Relaxed point defects in SrWO4 (I41/a)

Each is one defect in a periodic cell, named by the atoms that it adds and removes. Nearby atoms may have rearranged, and its site needn't be the most stable one. Unless it was free, the lattice is the bulk crystal's, which may come from another functional.

La in place of one Sr atom (LaO112Sr27W28, charge +1), relaxed in r2SCAN:
168
Lattice="0 -5.432 -11.9339 -2.716 13.5799 -5.9669 13.5799 -2.716 5.9669" pbc="T T T"
W -0.007 6.805 -16.41
O -0.812 8.124 -15.462
O 0.759 5.534 -15.418
O -1.942 5.54 -14.434
O 3.48 5.512 -14.419
W 2.715 1.353 -13.42
Sr 0.002 4.072 -13.423
W 2.714 6.792 -13.431
O -1.435 7.565 -12.458
O 1.44 0.571 -12.426
O 3.996 2.121 -12.434
O 1.437 6.023 -12.441
O 6.893 6.018 -12.422
O 3.995 7.56 -12.443
O 1.384 -2.174 -11.391
O 3.974 -0.601 -11.434
O 1.439 3.302 -11.435
O 6.889 3.32 -11.433
O -1.442 4.849 -11.439
O 3.999 4.841 -11.434
O 9.481 4.887 -11.394
O 1.443 8.734 -11.428
O -1.438 10.275 -11.446
La -0.001 -4.073 -10.444
W 2.702 -1.367 -10.443
Sr -0.001 1.377 -10.445
Sr 5.432 1.359 -10.44
W 2.719 4.071 -10.445
W 8.163 4.085 -10.443
Sr 0.006 6.784 -10.438
Sr 5.413 6.79 -10.44
O 8.914 -2.632 -9.453
O 7.378 -0.073 -9.453
O 3.486 2.791 -9.454
O 1.951 5.349 -9.454
O 7.39 5.354 -9.454
O -1.946 8.226 -9.464
O 3.48 -2.628 -9.449
O 1.939 -0.096 -9.447
O 8.925 2.815 -9.447
O 3.492 8.229 -9.447
O 4.65 -5.513 -8.46
O 0.755 -2.683 -8.489
O 11.63 -2.631 -8.451
O 6.205 2.799 -8.451
O 10.111 5.4 -8.491
O 6.222 8.23 -8.459
O -0.768 10.783 -8.455
O 6.196 -2.634 -8.447
O 4.659 -0.076 -8.449
O 10.092 -0.069 -8.448
O 0.769 2.788 -8.446
O -0.769 5.349 -8.45
O 4.669 5.353 -8.448
O 0.773 8.225 -8.45
Sr 8.143 -4.063 -7.459
W 0 -1.38 -7.482
W 5.431 -1.352 -7.457
W 10.86 -1.352 -7.461
Sr 2.72 1.365 -7.456
Sr 8.14 1.357 -7.456
W 0.001 4.071 -7.459
W 5.432 4.072 -7.456
W 10.864 4.097 -7.483
Sr 2.717 6.786 -7.458
W 0.005 9.505 -7.462
W 5.44 9.504 -7.464
W 10.884 -6.787 -7.437
Sr 2.749 -4.072 -7.437
Sr 8.117 6.788 -7.437
O 4.153 -2.124 -6.468
O 9.585 -2.124 -6.467
O 1.277 -0.614 -6.498
O 6.711 -0.584 -6.468
O 12.143 -0.589 -6.471
O 4.151 3.302 -6.469
O 9.585 3.333 -6.501
O 1.28 4.839 -6.469
O 6.711 4.842 -6.467
O -1.279 8.743 -6.474
O 4.161 8.736 -6.475
O 1.278 10.281 -6.468
O 12.186 -6.034 -6.427
O 9.601 -4.851 -5.472
O 6.715 -3.304 -5.461
O 12.136 -3.308 -5.472
O 4.147 0.588 -5.459
O 9.583 0.599 -5.47
O 1.281 2.116 -5.458
O 6.708 2.131 -5.462
O -1.279 6.025 -5.467
O 4.153 6.02 -5.462
O 9.589 6.019 -5.48
O 1.279 7.563 -5.47
O 6.71 7.563 -5.459
O -1.273 11.461 -5.466
W 5.437 -4.073 -4.47
W 10.873 -4.086 -4.479
Sr 2.72 -1.359 -4.475
Sr 8.146 -1.349 -4.475
W -0.004 1.355 -4.47
W 5.428 1.361 -4.473
W 10.864 1.361 -4.477
Sr 2.718 4.076 -4.479
Sr 8.145 4.075 -4.47
W 0.001 6.794 -4.479
W 5.43 6.79 -4.471
W 10.865 6.788 -4.486
Sr 2.718 9.5 -4.478
Sr 8.139 9.508 -4.476
O 11.681 -5.401 -3.528
O 4.665 -2.793 -3.483
O 10.109 -2.815 -3.486
O 0.767 0.075 -3.481
O 6.19 0.079 -3.481
O 11.631 0.077 -3.489
O 4.653 2.632 -3.477
O 10.092 2.642 -3.492
O 0.772 5.515 -3.49
O 6.201 5.512 -3.482
O -0.767 8.075 -3.489
O 4.659 8.068 -3.482
O 10.092 8.07 -3.501
O 6.207 10.948 -3.477
O 7.389 -2.794 -2.483
O 12.807 -2.82 -2.498
O 8.915 0.079 -2.48
O 1.94 2.636 -2.462
O 7.376 2.638 -2.481
O 3.483 5.508 -2.477
O 8.919 5.522 -2.48
O 1.945 8.065 -2.475
O 7.38 8.076 -2.477
O 3.457 0.078 -2.449
Sr 5.443 -1.364 -1.492
Sr 10.862 -1.35 -1.487
W 2.692 1.358 -1.469
W 8.145 1.359 -1.492
Sr -0.003 4.106 -1.516
Sr 5.436 4.076 -1.496
Sr 10.864 4.072 -1.496
W 8.148 6.797 -1.487
Sr 5.424 9.503 -1.497
Sr 10.866 9.475 -1.516
O 12.3 -4.847 -0.525
O 9.432 -3.304 -0.505
O 1.385 0.605 -0.466
O 6.865 0.59 -0.501
O 12.303 0.586 -0.499
O 3.964 2.132 -0.483
O 9.424 2.129 -0.503
O 6.866 6.029 -0.502
O 9.423 7.579 -0.493
O 6.869 -2.129 0.506
O 12.303 -2.135 0.503
O 3.979 -0.58 0.496
O 9.43 -0.589 0.51
O 6.862 3.31 0.503
O 9.423 4.848 0.498
W 8.149 -1.359 1.495
Sr 5.452 1.361 1.495
Sr 10.861 1.365 1.487
W 8.145 4.079 1.49
Sr 10.864 6.773 1.487
O 7.386 -0.077 2.487
O 12.808 -0.082 2.491
O 11.638 -2.634 3.506
O 10.12 -0.075 3.516

La in place of one Sr atom (LaO40Sr9W10, atomic moments summing to 0.9 μB), relaxed in HSE06:
60
Lattice="-8.1479 -2.716 5.9669 -8.1479 -2.716 -5.9669 2.716 -8.1479 5.9669" pbc="T T T"
O -6.28 -2.599 -3.649
O -7.392 -5.326 -2.466
Sr -5.416 -6.748 -1.562
W -8.156 -4.042 -1.509
O -6.814 -8.756 -0.478
O -3.98 -4.869 -0.501
O -9.424 -4.804 -0.524
O -6.866 -3.301 -0.529
O -9.377 -7.561 0.494
O -4.029 -7.588 0.536
O -6.861 -6.028 0.509
O -3.992 -2.115 0.507
O -1.415 -0.543 0.539
O -12.206 -5.979 0.574
Sr -10.896 -9.487 1.479
La -5.387 -9.538 1.482
W -13.581 -6.78 1.491
W -8.118 -6.807 1.496
W -2.721 -6.778 1.478
Sr -10.872 -4.098 1.502
Sr -5.43 -4.063 1.481
W -2.719 -1.345 1.488
O -12.777 -8.163 2.393
O -7.325 -8.118 2.446
O -8.922 -10.954 2.483
O -1.941 -8.018 2.481
O -8.894 -5.545 2.484
O -3.471 -5.505 2.468
O -7.387 -2.661 2.46
O -1.966 -2.607 2.487
O -4.686 -8.106 3.436
O -11.618 -10.958 3.484
O -6.2 -10.901 3.454
O -10.059 -8.053 3.486
O -11.642 -5.521 3.515
O -6.198 -5.537 3.458
O -0.731 -5.502 3.527
O -4.687 -2.644 3.511
Sr -2.709 -9.518 4.436
W -5.436 -6.814 4.44
W -10.875 -12.225 4.486
Sr -8.167 -9.51 4.484
W -10.863 -6.802 4.475
W 0.029 -6.785 4.497
Sr -8.119 -4.119 4.504
Sr -2.738 -4.053 4.525
O -12.202 -12.96 5.445
O -6.707 -7.567 5.433
O -4.14 -6.065 5.391
O -9.618 -11.434 5.472
O -1.245 -7.559 5.474
O -9.612 -6.014 5.475
O -6.709 -10.279 6.454
O -4.161 -8.758 6.459
O -9.599 -8.732 6.457
O -6.822 -4.858 6.554
W -5.432 -9.525 7.448
Sr -8.126 -6.77 7.461
O -6.197 -8.26 8.443
O -7.378 -10.783 9.475

Bi in place of one Sr atom (BiO40Sr9W10, charge -3, atomic moments summing to 1.7 μB), loosely relaxed in r2SCAN:
60
Lattice="-8.1479 -2.716 5.9669 -8.1479 -2.716 -5.9669 2.716 -8.1479 5.9669" pbc="T T T"
O -6.161 -2.897 -3.49
O -7.358 -5.535 -2.376
O -9.029 -3.174 -2.232
Sr -5.401 -6.919 -1.415
W -8.069 -4.303 -1.283
O -14.322 -5.007 -0.886
O -7.15 -8.653 -0.565
O -3.978 -4.868 -0.493
O -6.823 -3.278 -0.471
O -9.351 -5.082 -0.237
O -6.899 -5.895 0.422
O -4.12 -2.183 0.449
O -3.818 -7.519 0.461
O -9.546 -7.588 0.551
O -12.151 -6.006 0.597
O -1.726 -0.65 0.558
Bi -5.545 -9.769 1.317
W -8.285 -6.606 1.398
Sr -10.864 -9.484 1.503
W -13.489 -6.844 1.471
W -2.635 -6.73 1.513
Sr -5.425 -4.098 1.471
Sr -10.897 -4.031 1.509
W -2.892 -1.531 1.629
O -3.515 -5.455 2.437
O -1.854 -2.803 2.398
O -12.806 -8.151 2.511
O -1.907 -8.07 2.498
O -7.525 -7.734 2.512
O -8.971 -5.342 2.483
O -7.341 -2.633 2.461
O -9.098 -10.977 2.586
O -4.33 -2.543 3.133
O -0.924 -5.546 3.338
O -11.695 -10.901 3.42
O -10.106 -8.07 3.508
O -11.655 -5.512 3.499
O -4.603 -7.839 3.606
O -6.188 -5.329 3.569
W -10.545 -12.089 4.174
Sr -7.959 -9.468 4.324
Sr -2.818 -9.526 4.42
W -0.174 -6.809 4.39
W -10.864 -6.781 4.485
Sr -2.723 -4.074 4.467
W -5.464 -6.634 4.566
Sr -8.134 -3.892 4.61
O -9.357 -11.414 5.343
O -1.48 -7.543 5.378
O -9.556 -6.015 5.43
O -6.731 -7.54 5.471
O -4.207 -5.864 5.61
O -6.686 -10.28 6.483
O -9.484 -8.73 6.463
O -4.183 -8.691 6.472
O -6.705 -4.867 6.482
Sr -8.12 -6.771 7.442
W -5.424 -9.495 7.479
O -6.24 -8.238 8.463
O -7.364 -10.765 9.456

Bi in place of one Sr atom (BiO40Sr9W10, charge -2, atomic moments summing to 0.8 μB), loosely relaxed in r2SCAN:
60
Lattice="-8.1479 -2.716 5.9669 -8.1479 -2.716 -5.9669 2.716 -8.1479 5.9669" pbc="T T T"
O -6.19 -2.832 -3.486
O -7.359 -5.454 -2.409
O -9.03 -3.066 -2.297
Sr -5.425 -6.876 -1.437
W -8.109 -4.226 -1.338
O -14.314 -5.019 -0.98
O -7.068 -8.696 -0.508
O -3.961 -4.887 -0.467
O -6.844 -3.272 -0.474
O -9.362 -5.036 -0.303
O -6.882 -5.935 0.445
O -4.011 -2.225 0.408
O -9.505 -7.582 0.544
O -3.904 -7.589 0.458
O -12.18 -6.034 0.587
Bi -5.554 -9.882 1.208
W -8.244 -6.639 1.428
Sr -10.88 -9.454 1.508
W -13.513 -6.808 1.507
W -2.688 -6.784 1.471
Sr -5.43 -4.118 1.458
Sr -10.886 -4.042 1.51
W -2.95 -1.55 1.703
O -3.512 -5.521 2.45
O -1.842 -2.792 2.419
O -7.348 -2.64 2.431
O -12.828 -8.128 2.514
O -1.917 -8.068 2.476
O -7.499 -7.769 2.549
O -8.951 -5.349 2.462
O -9.183 -11.001 2.679
O -4.302 -2.528 3.1
O -0.852 -5.526 3.392
O -11.712 -10.851 3.45
O -10.106 -8.028 3.521
O -4.627 -7.952 3.544
O -11.672 -5.527 3.5
O -6.166 -5.376 3.53
W -10.542 -12.042 4.152
Sr -2.79 -9.508 4.437
Sr -8.017 -9.441 4.384
W -0.135 -6.801 4.436
W -10.861 -6.758 4.519
W -5.434 -6.701 4.499
Sr -2.716 -4.099 4.465
Sr -8.069 -3.953 4.525
O -9.415 -11.398 5.393
O -1.452 -7.532 5.404
O -9.541 -5.967 5.439
O -6.702 -7.531 5.47
O -4.167 -5.941 5.524
O -6.698 -10.276 6.466
O -9.546 -8.728 6.451
O -4.156 -8.696 6.469
O -6.682 -4.829 6.488
O 0.921 -8.601 6.803
Sr -8.112 -6.776 7.443
W -5.42 -9.497 7.451
O -6.231 -8.255 8.456
O -7.384 -10.799 9.512

Bi in place of one Sr atom (BiO112Sr27W28, charge +3), relaxed in r2SCAN:
168
Lattice="0 -5.432 -11.9339 -2.716 13.5799 -5.9669 13.5799 -2.716 5.9669" pbc="T T T"
W -0.074 6.837 -16.405
O -0.95 8.201 -15.493
O 0.725 5.591 -15.42
O -1.92 5.607 -14.521
O 3.461 5.512 -14.426
W 2.707 1.332 -13.406
Sr -0.01 4.078 -13.43
Sr 5.415 4.073 -13.428
W 2.701 6.798 -13.443
O -1.446 7.6 -12.534
O 3.989 7.56 -12.458
O 1.443 0.522 -12.404
O 3.994 2.099 -12.428
O 1.429 6.026 -12.449
O 6.954 5.993 -12.337
O 1.437 3.294 -11.451
O -1.444 4.864 -11.452
O -1.435 10.275 -11.461
O 1.308 -2.314 -11.362
O 3.918 -0.633 -11.43
O 6.939 3.352 -11.435
O 3.996 4.836 -11.434
O 9.555 5.028 -11.365
O 1.459 8.732 -11.425
Sr -0.003 1.395 -10.454
W 2.713 4.061 -10.45
W 8.188 4.153 -10.455
Bi 0 -4.073 -10.441
Sr 5.485 -4.07 -10.422
W 2.673 -1.437 -10.449
W 8.145 -1.344 -10.443
Sr 5.43 1.357 -10.426
Sr -0.003 6.786 -10.447
Sr 5.385 6.789 -10.43
O 8.916 -2.623 -9.454
O 1.916 -0.175 -9.452
O 7.382 -0.061 -9.453
O 3.472 2.777 -9.459
O 8.943 2.89 -9.459
O 1.94 5.338 -9.462
O -1.95 8.22 -9.484
O 3.505 -2.63 -9.43
O 7.36 5.349 -9.436
O 3.501 8.238 -9.432
O 0.787 -2.776 -8.608
O 10.079 5.494 -8.612
O 4.614 -5.516 -8.477
O 11.622 -2.615 -8.454
O -0.771 5.336 -8.454
O 0.78 8.221 -8.46
O 6.27 8.236 -8.482
O -0.765 10.774 -8.472
O 6.209 -2.633 -8.43
O 4.664 -0.076 -8.44
O 10.091 -0.044 -8.449
O 0.763 2.768 -8.44
O 6.194 2.795 -8.444
O 4.658 5.345 -8.442
W -0.001 -1.452 -7.593
W 10.867 4.17 -7.597
W 10.854 -1.333 -7.464
Sr 2.72 1.349 -7.458
Sr 8.136 1.376 -7.459
W -0.003 4.058 -7.458
Sr 2.708 6.773 -7.452
W 0.01 9.502 -7.472
W 5.46 9.499 -7.475
Sr 8.164 -4.054 -7.444
Sr 2.775 -4.049 -7.428
W 5.442 -1.346 -7.446
W 5.42 4.064 -7.447
Sr 8.094 6.764 -7.428
W 10.952 -6.793 -7.322
O 1.261 -0.691 -6.603
O 9.599 3.415 -6.612
O 4.165 -2.116 -6.451
O 9.584 -2.106 -6.468
O 6.717 -0.569 -6.458
O 12.141 -0.576 -6.473
O 4.139 3.291 -6.462
O 1.275 4.822 -6.467
O 6.7 4.838 -6.458
O -1.278 8.74 -6.489
O 4.185 8.727 -6.486
O 1.28 10.278 -6.477
O 12.278 -6.006 -6.309
O 9.672 -4.869 -5.457
O 12.132 -3.289 -5.483
O 9.584 0.635 -5.478
O 1.283 2.08 -5.45
O -1.282 6.021 -5.465
O 9.593 6.028 -5.496
O 1.272 7.559 -5.474
O 6.709 7.567 -5.452
O -1.265 11.437 -5.494
O 6.73 -3.308 -5.446
O 4.134 0.595 -5.44
O 6.708 2.142 -5.45
O 4.148 6.014 -5.449
W 5.442 -4.067 -4.461
W 10.938 -4.116 -4.461
Sr 2.713 -1.346 -4.475
Sr 8.153 -1.336 -4.475
W -0.016 1.346 -4.463
W 5.423 1.37 -4.466
W 10.874 1.37 -4.481
Sr 2.709 4.057 -4.47
Sr 8.156 4.081 -4.473
W -0.002 6.791 -4.479
W 5.427 6.789 -4.465
W 10.868 6.793 -4.497
Sr 2.708 9.492 -4.486
Sr 8.147 9.512 -4.476
O 11.816 -5.482 -3.554
O 10.14 -2.867 -3.479
O 4.666 -2.783 -3.479
O 0.751 0.062 -3.478
O 6.166 0.082 -3.468
O 11.63 0.072 -3.496
O 4.64 2.623 -3.455
O 10.1 2.655 -3.502
O 0.773 5.513 -3.487
O 6.203 5.516 -3.472
O -0.765 8.081 -3.496
O 4.652 8.063 -3.474
O 10.093 8.079 -3.516
O 6.216 10.943 -3.462
O 12.782 -2.887 -2.577
O 7.407 -2.792 -2.479
O 8.915 0.078 -2.474
O 7.378 2.639 -2.481
O 3.48 5.494 -2.467
O 8.924 5.552 -2.468
O 1.937 8.044 -2.459
O 7.38 8.092 -2.471
O 1.904 2.616 -2.385
O 3.376 0.087 -2.335
Sr 5.438 -1.363 -1.478
Sr 10.867 -1.347 -1.484
W 8.142 1.359 -1.487
Sr -0.03 4.123 -1.523
Sr 5.439 4.072 -1.492
Sr 10.865 4.068 -1.498
W 8.148 6.821 -1.473
Sr 10.888 9.455 -1.525
W 2.627 1.36 -1.35
O 12.313 -4.879 -0.594
O 9.441 -3.308 -0.506
O 6.86 0.59 -0.494
O 12.304 0.576 -0.488
O 9.42 2.125 -0.497
O 6.861 6.052 -0.499
O 9.414 7.633 -0.475
O 3.907 2.156 -0.398
O 1.301 0.569 -0.338
O 6.864 -2.133 0.519
O 12.298 -2.148 0.507
O 3.911 -0.557 0.507
O 9.438 -0.602 0.529
O 6.856 3.32 0.51
O 9.414 4.861 0.487
W 8.151 -1.372 1.507
Sr 10.859 1.36 1.498
Sr 10.863 6.753 1.471
O 7.41 -0.082 2.509
O 12.807 -0.086 2.501
O 11.667 -2.623 3.576
O 10.196 -0.091 3.63

Bi in place of one Sr atom (BiO112Sr27W28, charge +1), relaxed in r2SCAN:
168
Lattice="0 -5.432 -11.9339 -2.716 13.5799 -5.9669 13.5799 -2.716 5.9669" pbc="T T T"
W -0.03 6.822 -16.414
O -0.85 8.152 -15.479
O 0.745 5.559 -15.419
O -1.938 5.561 -14.456
O 3.477 5.514 -14.42
W 2.713 1.351 -13.418
Sr -0.003 4.081 -13.427
W 2.711 6.797 -13.433
O -1.437 7.572 -12.478
O 1.442 0.564 -12.422
O 3.997 2.118 -12.433
O 1.436 6.027 -12.442
O 6.906 6.015 -12.402
O 3.995 7.563 -12.446
O 1.366 -2.212 -11.373
O 3.955 -0.612 -11.43
O 1.439 3.304 -11.438
O 6.911 3.333 -11.434
O 4 4.842 -11.434
O -1.441 4.855 -11.441
O 9.505 4.927 -11.374
O 1.444 8.737 -11.43
O -1.436 10.275 -11.45
Bi 0.004 -4.07 -10.435
W 2.691 -1.389 -10.437
W 8.147 -1.35 -10.443
Sr 0.002 1.379 -10.448
Sr 5.433 1.361 -10.439
W 2.719 4.071 -10.446
W 8.175 4.11 -10.44
Sr 0.002 6.788 -10.442
Sr 5.411 6.793 -10.438
O 8.918 -2.629 -9.453
O 7.381 -0.069 -9.453
O 3.483 2.79 -9.455
O 1.949 5.35 -9.456
O -1.947 8.227 -9.469
O 3.493 -2.628 -9.438
O 1.933 -0.115 -9.443
O 8.931 2.836 -9.444
O 7.378 5.355 -9.444
O 3.492 8.232 -9.446
O 4.644 -5.51 -8.463
O 0.76 -2.711 -8.522
O 10.111 5.436 -8.52
O 0.772 8.227 -8.451
O 6.23 8.231 -8.46
O -0.769 10.784 -8.455
O 6.204 -2.633 -8.443
O 11.633 -2.627 -8.449
O 4.664 -0.074 -8.445
O 10.094 -0.064 -8.448
O 0.769 2.785 -8.445
O 6.201 2.798 -8.448
O -0.768 5.348 -8.449
O 4.664 5.354 -8.446
Sr 8.154 -4.062 -7.454
W 0.003 -1.4 -7.515
W 5.436 -1.351 -7.454
W 10.863 -1.347 -7.461
Sr 2.72 1.358 -7.456
Sr 8.143 1.366 -7.457
W 0.002 4.07 -7.458
W 5.43 4.073 -7.455
W 10.864 4.122 -7.514
Sr 2.713 6.787 -7.456
W 0.004 9.507 -7.463
W 5.445 9.503 -7.464
W 10.903 -6.783 -7.403
Sr 2.743 -4.069 -7.446
Sr 8.125 6.789 -7.447
O 4.157 -2.123 -6.465
O 9.589 -2.119 -6.467
O 1.276 -0.637 -6.524
O 6.714 -0.58 -6.465
O 12.145 -0.581 -6.471
O 4.15 3.302 -6.467
O 9.588 3.36 -6.528
O 1.28 4.836 -6.467
O 6.71 4.845 -6.468
O -1.28 8.742 -6.476
O 4.164 8.737 -6.475
O 1.28 10.28 -6.471
O 12.21 -6.028 -6.393
O 9.624 -4.859 -5.473
O 6.72 -3.304 -5.458
O 12.141 -3.298 -5.48
O 4.146 0.589 -5.452
O 9.584 0.609 -5.473
O 1.285 2.107 -5.455
O 6.709 2.135 -5.458
O -1.279 6.025 -5.465
O 4.153 6.022 -5.46
O 9.589 6.027 -5.483
O 1.278 7.562 -5.467
O 6.712 7.564 -5.459
O -1.272 11.455 -5.478
W 5.437 -4.07 -4.47
W 10.901 -4.1 -4.483
Sr 2.717 -1.357 -4.474
Sr 8.155 -1.351 -4.474
W -0.004 1.354 -4.468
W 5.429 1.363 -4.47
W 10.867 1.365 -4.479
Sr 2.717 4.072 -4.473
Sr 8.15 4.082 -4.473
W 0 6.794 -4.476
W 5.431 6.793 -4.471
W 10.866 6.793 -4.487
Sr 2.71 9.505 -4.478
Sr 8.146 9.511 -4.474
O 11.725 -5.421 -3.541
O 4.666 -2.789 -3.483
O 10.127 -2.836 -3.488
O 0.765 0.072 -3.48
O 6.188 0.079 -3.478
O 11.632 0.078 -3.492
O 4.654 2.633 -3.474
O 10.094 2.646 -3.496
O 0.772 5.514 -3.486
O 6.202 5.516 -3.48
O -0.767 8.078 -3.489
O 4.658 8.071 -3.481
O 10.094 8.077 -3.503
O 6.21 10.948 -3.475
O 7.396 -2.793 -2.482
O 12.806 -2.832 -2.514
O 8.918 0.079 -2.479
O 7.379 2.64 -2.48
O 3.483 5.508 -2.476
O 8.921 5.53 -2.477
O 1.943 8.065 -2.471
O 7.382 8.081 -2.477
O 3.438 0.08 -2.423
O 1.937 2.633 -2.441
Sr 5.439 -1.362 -1.49
Sr 10.868 -1.353 -1.488
W 8.147 1.359 -1.491
Sr -0.002 4.097 -1.503
Sr 5.435 4.076 -1.493
Sr 10.866 4.073 -1.496
W 8.149 6.805 -1.485
Sr 5.428 9.507 -1.494
Sr 10.867 9.487 -1.504
W 2.677 1.357 -1.436
O 12.305 -4.849 -0.545
O 9.435 -3.304 -0.504
O 6.866 0.59 -0.5
O 12.304 0.584 -0.497
O 3.957 2.137 -0.464
O 9.425 2.129 -0.501
O 6.866 6.036 -0.501
O 9.423 7.59 -0.491
O 1.365 0.603 -0.433
O 6.87 -2.127 0.509
O 12.302 -2.136 0.507
O 3.963 -0.571 0.495
O 9.435 -0.59 0.515
O 6.863 3.314 0.505
O 9.423 4.851 0.497
W 8.152 -1.36 1.498
Sr 5.457 1.362 1.498
Sr 10.866 1.363 1.493
Sr 10.863 6.776 1.483
O 7.395 -0.075 2.493
O 12.813 -0.082 2.494
O 11.643 -2.628 3.527
O 10.142 -0.076 3.543

Bi in place of one Sr atom (BiO112Sr27W28, charge -1), loosely relaxed in r2SCAN:
168
Lattice="0 -5.432 -11.9339 -2.716 13.5799 -5.9669 13.5799 -2.716 5.9669" pbc="T T T"
W -0.024 6.821 -16.34
O 0.75 5.513 -15.385
O -0.784 8.093 -15.339
O -1.951 5.493 -14.365
O 3.472 5.518 -14.39
Sr -0.001 4.074 -13.413
Sr 5.407 4.064 -13.411
W 2.709 6.795 -13.392
O 1.399 0.637 -12.495
O 3.965 2.089 -12.438
O 1.42 6.033 -12.411
O 6.772 6.046 -12.449
O 3.985 7.568 -12.398
O 2.124 -2.043 -12.302
O -1.405 7.572 -12.349
O 9.158 4.79 -11.662
O 1.419 3.308 -11.413
O 6.708 3.301 -11.355
O -1.428 4.849 -11.422
O 3.96 4.842 -11.427
O 1.436 8.748 -11.39
O 4.207 -0.68 -11.281
O -1.469 10.307 -11.35
W 2.723 -1.501 -10.661
Bi 0.141 -3.761 -10.465
Sr 0.012 1.324 -10.455
W 8.064 4.07 -10.47
W 8.187 -1.368 -10.406
Sr 5.43 1.323 -10.419
Sr 10.871 1.394 -10.419
W 2.705 4.059 -10.424
Sr 0.006 6.791 -10.409
Sr 5.425 6.788 -10.415
O 1.888 -0.233 -9.695
O 3.364 -2.807 -9.616
O 3.486 2.766 -9.457
O 8.913 2.797 -9.525
O 7.377 5.394 -9.465
O 8.931 -2.659 -9.407
O 7.38 -0.098 -9.429
O 1.946 5.339 -9.424
O -1.929 8.227 -9.389
O 3.495 8.245 -9.421
O 0.781 2.78 -8.467
O 4.674 -5.497 -8.414
O 6.171 -2.638 -8.426
O 11.651 -2.629 -8.441
O 4.651 -0.092 -8.395
O 10.091 -0.099 -8.434
O 6.231 2.8 -8.441
O -0.758 5.348 -8.437
O 4.66 5.339 -8.439
O 0.786 8.236 -8.429
O 6.222 8.256 -8.437
O -0.79 10.775 -8.42
O 0.675 -2.745 -8.237
O 10.037 5.257 -8.249
Sr 2.694 1.296 -7.507
Sr 8.178 1.368 -7.465
W 0.02 4.061 -7.465
W 5.446 4.067 -7.451
Sr 8.19 6.785 -7.462
Sr 2.694 -4.074 -7.416
Sr 8.155 -4.097 -7.428
W -0.04 -1.37 -7.354
W 5.434 -1.359 -7.412
W 10.865 -1.372 -7.44
Sr 2.723 6.792 -7.445
W 0.002 9.509 -7.437
W 5.424 9.521 -7.449
W 10.884 -6.814 -7.347
W 10.887 4.025 -7.329
O 9.582 -2.149 -6.453
O 12.134 -0.58 -6.457
O 4.168 3.263 -6.487
O 1.296 4.842 -6.48
O 6.717 4.844 -6.455
O 4.153 8.736 -6.458
O 1.273 10.301 -6.458
O 12.198 -6.041 -6.359
O 4.141 -2.132 -6.442
O 1.291 -0.594 -6.436
O 6.722 -0.581 -6.437
O -1.26 8.734 -6.428
O 9.618 3.209 -6.34
O 12.121 -3.284 -5.503
O 4.143 0.591 -5.465
O 1.285 2.111 -5.541
O 6.748 2.111 -5.483
O 4.174 6.005 -5.477
O 1.287 7.57 -5.465
O 6.714 7.571 -5.457
O 9.59 -4.859 -5.434
O 6.697 -3.29 -5.447
O 9.589 0.547 -5.449
O -1.26 6.009 -5.447
O 9.585 6.021 -5.397
O -1.3 11.508 -5.424
W 10.873 -4.055 -4.48
Sr 8.142 -1.353 -4.454
W 0.029 1.361 -4.502
W 5.442 1.368 -4.503
W 10.864 1.351 -4.477
Sr 2.729 4.057 -4.511
Sr 8.149 4.059 -4.453
W 0.011 6.802 -4.467
W 5.438 6.791 -4.477
Sr 2.707 9.54 -4.477
W 5.429 -4.058 -4.438
Sr 2.705 -1.331 -4.42
W 10.852 6.792 -4.394
Sr 8.135 9.535 -4.427
O 11.696 -5.305 -3.483
O 4.656 -2.774 -3.457
O 10.103 -2.781 -3.483
O 0.703 0.015 -3.54
O 6.167 0.095 -3.471
O 11.649 0.082 -3.489
O 10.099 2.608 -3.455
O 4.71 2.677 -3.54
O 0.796 5.529 -3.48
O 6.218 5.526 -3.478
O -0.765 8.074 -3.477
O 4.65 8.061 -3.487
O 6.165 10.934 -3.492
O 10.059 8.051 -3.395
O 1.947 2.477 -2.748
O 7.36 -2.782 -2.468
O 12.838 -2.834 -2.466
O 8.93 0.072 -2.472
O 3.485 5.497 -2.494
O 8.93 5.484 -2.48
O 1.951 8.104 -2.517
O 7.365 8.082 -2.457
O 3.324 0.039 -2.359
O 7.401 2.629 -2.443
Sr 10.88 -1.36 -1.489
Sr 5.368 -1.274 -1.457
W 8.188 1.353 -1.463
W 2.72 1.483 -1.46
Sr 0.032 4.035 -1.535
Sr 5.46 4.08 -1.477
Sr 10.88 4.067 -1.463
W 2.699 6.796 -1.542
W 8.172 6.79 -1.507
Sr 10.896 9.587 -1.438
O 4.278 1.989 -0.685
O 9.4 -3.275 -0.481
O 12.316 0.59 -0.509
O 9.489 2.11 -0.49
O 6.919 6.026 -0.484
O 9.452 7.53 -0.511
O 12.218 -4.807 -0.414
O 6.95 0.556 -0.45
O 1.413 0.776 -0.401
O 6.843 -2.107 0.504
O 12.319 -2.11 0.472
O 9.465 -0.602 0.529
O 6.95 3.284 0.504
O 3.986 -0.57 0.588
O 9.481 4.827 0.557
W 8.146 -1.356 1.482
Sr 10.886 1.337 1.523
Sr 5.449 1.362 1.486
O 12.829 -0.071 2.445
O 7.414 -0.076 2.5
O 11.615 -2.598 3.505
O 10.185 -0.07 3.595
